Relaxed surfaces of TiWN2 (P63/mmc)

Miller indices refer to the conventional cell with roughly a = 2.9 Å, c = 10.6 Å. A slab's termination, or an adsorbate's site, needn't be the most stable one. Unless it was free, the lattice is the bulk crystal's, which may come from another functional.

A (10-11) slab (40 N, 20 Ti and 20 W atoms), relaxed in r2SCAN with the first 26 atoms held:
80
Lattice="5.7735 0 0 1.4434 11.1359 0 0 0 26.921" pbc="T T F"
N 2.887 3.192 11.526
N 5.774 3.192 11.526
W 1.443 1.708 12.039
W 4.33 1.708 12.039
Ti 1.443 10.013 12.242
Ti 4.33 10.013 12.242
W 2.887 7.183 12.445
W 5.774 7.183 12.445
N 1.443 5.699 12.959
N 4.33 5.699 12.959
N 1.443 0.037 13.365
N 4.33 0.037 13.365
Ti 2.887 4.165 13.46
Ti 5.774 4.165 13.46
N 1.443 8.292 13.556
N 4.33 8.292 13.556
N 1.443 2.631 13.962
N 4.33 2.631 13.962
W 2.887 1.147 14.476
W 5.774 1.147 14.476
Ti 2.887 9.452 14.679
Ti 5.774 9.452 14.679
W 1.443 6.621 14.882
W 4.33 6.621 14.882
N 2.887 5.138 15.395
N 5.774 5.138 15.395
Ti 5.773 0.606 7.466
N 1.436 6.618 7.594
N 1.438 9.887 7.748
W 2.747 8.234 7.871
W 5.911 8.232 7.869
N 4.329 6.824 8.064
N 1.414 1.305 8.511
N 4.357 1.324 8.498
Ti 2.829 5.509 8.625
Ti 5.816 5.488 8.624
N 4.329 9.497 8.608
N 1.465 3.916 9.021
N 4.312 3.964 9.041
W 2.887 2.393 9.532
W 5.775 2.463 9.604
Ti 2.85 10.531 9.578
Ti 5.807 10.537 9.576
W 4.332 7.793 9.996
W 1.444 7.998 10.162
N 2.891 6.261 10.524
N 5.771 6.273 10.517
N 2.886 0.588 10.854
N 5.773 0.625 10.907
Ti 1.423 4.73 11.008
Ti 4.353 4.741 11.039
N 2.947 8.965 11.174
N 5.715 8.969 11.175
N 1.383 10.5 15.747
N 4.389 10.496 15.746
Ti 1.463 3.6 15.913
Ti 4.308 3.588 15.882
N 2.888 7.705 16.014
N 5.774 7.741 16.067
N 2.889 2.057 16.404
N 5.77 2.069 16.397
W 1.443 0.332 16.759
W 4.329 0.536 16.925
W 2.885 5.866 17.317
Ti 1.48 8.934 17.343
Ti 4.297 8.929 17.345
W 5.773 5.936 17.389
N 1.422 4.413 17.9
N 4.348 4.365 17.88
Ti 2.844 2.841 18.297
Ti 5.831 2.82 18.296
N 5.775 9.968 18.313
N 1.472 7.025 18.41
N 4.304 7.006 18.423
N 4.332 1.506 18.857
W 0.139 0.096 19.05
W 2.749 0.097 19.052
N 2.892 9.578 19.173
N 1.451 1.711 19.327
Ti 2.888 7.723 19.455

A (10-11) slab (20 N, 10 Ti and 10 W atoms), relaxed in r2SCAN with the first 13 atoms held:
40
Lattice="2.8868 0 0 1.4434 11.1359 0 0 0 26.718" pbc="T T F"
N 2.887 3.192 11.526
W 1.443 1.708 12.039
Ti 1.443 10.013 12.242
W 2.887 7.183 12.445
N 1.443 5.699 12.959
N 1.443 0.037 13.365
Ti 2.887 4.165 13.46
N 1.443 8.292 13.556
N 1.443 2.631 13.962
W 2.887 1.147 14.476
Ti 2.887 9.452 14.679
W 1.443 6.621 14.882
N 2.887 5.138 15.395
Ti 1.443 11.119 7.586
W 2.887 8.399 7.751
N 1.443 6.858 7.996
N 1.443 1.195 8.423
Ti 2.887 5.421 8.651
N 1.443 9.464 8.801
N 1.443 3.874 8.998
W 2.887 2.358 9.52
Ti 2.887 10.627 9.81
W 1.443 7.777 10.054
N 2.887 6.262 10.493
N 2.887 0.623 10.928
Ti 1.443 4.697 11.001
N 2.887 8.873 11.16
N 1.443 10.547 15.76
Ti 1.443 3.585 15.882
N 2.887 7.74 16.044
N 2.887 2.02 16.404
W 1.443 0.505 16.846
W 2.887 5.886 17.362
Ti 1.443 8.632 17.46
N 1.443 4.4 17.879
Ti 2.887 2.917 18.214
N 2.887 9.955 18.237
N 1.443 6.983 18.317
N 1.443 1.46 18.839
W 1.443 11.131 19.184

A (10-10) slab (20 N, 10 Ti and 10 W atoms), relaxed in r2SCAN:
40
Lattice="2.8868 0 0 0 10.8516 0 0 0 28.0734" pbc="T T F"
W 1.443 8.139 7.733
N 0 6.669 8.123
N 0 9.608 8.123
Ti 1.443 5.559 9.078
Ti 1.443 10.719 9.078
N 0 1.326 9.771
N 0 4.099 9.771
W 0 8.139 9.991
W 1.443 2.713 10.536
N 1.443 6.776 10.774
N 1.443 9.501 10.774
Ti 0 0.033 11.522
Ti 0 5.393 11.522
N 1.443 1.371 12.31
N 1.443 4.055 12.31
W 1.443 8.139 12.491
W 0 2.713 13.076
N 0 6.811 13.274
N 0 9.466 13.274
Ti 1.443 0 14.037
Ti 1.443 5.426 14.037
N 0 1.385 14.799
N 0 4.04 14.799
W 0 8.139 14.997
W 1.443 2.713 15.582
N 1.443 6.797 15.763
N 1.443 9.481 15.763
Ti 0 5.459 16.552
Ti 0 10.818 16.552
N 1.443 1.35 17.3
N 1.443 4.075 17.3
W 1.443 8.139 17.537
W 0 2.713 18.082
N 0 6.752 18.303
N 0 9.525 18.303
Ti 1.443 0.133 18.995
Ti 1.443 5.293 18.995
N 0 1.243 19.95
N 0 4.183 19.95
W 1.443 2.713 20.341

A (10-13) slab (40 N, 20 Ti and 20 W atoms), relaxed in r2SCAN:
80
Lattice="5.7735 0 0 1.4434 13.1912 0 0 0 25.023" pbc="T T F"
Ti 5.773 0.124 7.757
N 1.443 11.295 8.003
N 2.89 4.675 8.055
N 5.772 4.701 8.066
N 4.331 11.228 8.228
Ti 4.323 6.138 8.363
Ti 1.45 6.153 8.381
N 2.875 7.752 8.365
N 5.787 7.756 8.358
W 1.432 3.18 8.509
W 4.341 3.177 8.508
W 1.441 9.356 8.645
W 4.332 9.251 8.696
N 1.421 0.888 8.855
N 4.352 0.886 8.855
Ti 2.913 11.806 9.349
Ti 5.746 11.809 9.355
N 2.853 9.81 10.099
N 5.807 9.806 10.1
W 2.887 1.309 10.291
Ti 2.891 4.545 10.296
Ti 5.77 4.527 10.293
W 5.773 1.358 10.367
N 1.441 6.112 10.416
N 4.333 6.116 10.399
N 1.454 2.92 10.491
N 4.318 2.915 10.491
W 2.872 7.697 10.571
W 5.788 7.69 10.557
N 1.443 12.464 10.947
N 4.33 12.467 10.909
Ti 1.442 10.303 11.629
Ti 4.331 10.305 11.589
N 1.433 8.218 12.02
N 4.34 8.238 12.01
W 2.89 13.045 12.372
W 5.769 13.03 12.378
N 2.889 1.411 12.487
N 5.77 1.411 12.521
Ti 1.443 3.042 12.512
Ti 4.33 3.042 12.512
N 2.89 4.673 12.502
N 5.771 4.673 12.536
W 4.335 6.246 12.645
W 1.44 6.23 12.651
N 5.763 11.037 13.013
N 2.897 11.057 13.003
Ti 2.888 8.973 13.394
Ti 5.773 8.971 13.434
N 2.888 6.812 14.076
N 5.774 6.808 14.114
N 1.432 3.164 14.532
N 4.343 3.169 14.532
W 1.458 11.579 14.452
W 4.316 11.586 14.466
N 2.89 13.163 14.607
N 5.771 13.159 14.624
Ti 5.77 1.539 14.727
Ti 2.891 1.557 14.73
W 2.887 4.726 14.656
W 5.773 4.775 14.732
N 1.477 9.466 14.924
N 4.297 9.469 14.923
Ti 1.417 7.469 15.674
Ti 4.358 7.467 15.668
N 1.465 5.196 16.168
N 4.309 5.198 16.168
W 5.772 10.025 16.327
W 2.889 9.919 16.378
W 1.454 2.904 16.514
W 4.32 2.907 16.515
Ti 2.88 13.122 16.642
N 1.455 11.523 16.658
N 4.317 11.52 16.665
Ti 5.78 13.137 16.66
N 5.772 8.047 16.795
N 2.889 1.384 16.957
N 5.77 1.409 16.968
N 2.887 7.981 17.02
Ti 2.887 5.961 17.266

A (10-12) slab (20 N, 10 Ti and 10 W atoms), relaxed in r2SCAN with the first 15 atoms held:
40
Lattice="2.8868 0 0 0 11.9481 0 0 0 25.5361" pbc="T T F"
N 0 3.393 10.798
Ti 1.443 1.789 10.976
Ti 0 7.763 10.976
N 0 0.185 11.154
W 1.443 10.576 11.354
N 0 5.81 11.911
N 1.443 8.67 12.311
W 0 3.904 12.868
N 1.443 2.347 13.068
Ti 0 0.743 13.246
Ti 1.443 6.717 13.246
N 1.443 11.087 13.425
W 0 9.53 13.625
N 1.443 4.764 14.182
N 0 7.624 14.582
N 0 7.966 7.629
N 1.443 10.865 7.951
Ti 1.443 8.96 8.36
N 1.443 4.537 8.465
W 0 6.088 8.468
Ti 0 2.932 8.816
N 1.443 1.382 8.868
W 0 11.728 9.068
N 1.443 6.916 9.74
N 0 9.729 10.035
W 1.443 4.97 10.625
N 0 1.212 15.25
W 1.443 2.815 15.172
Ti 0 5.548 15.571
Ti 1.443 11.604 15.668
N 0 10.018 15.751
W 1.443 8.442 15.882
N 0 3.497 16.585
N 1.443 6.496 16.719
W 0 1.33 17.253
Ti 1.443 4.589 17.717
Ti 0 10.37 17.792
N 1.443 11.851 17.898
W 0 7.237 17.983
N 1.443 8.805 18.073
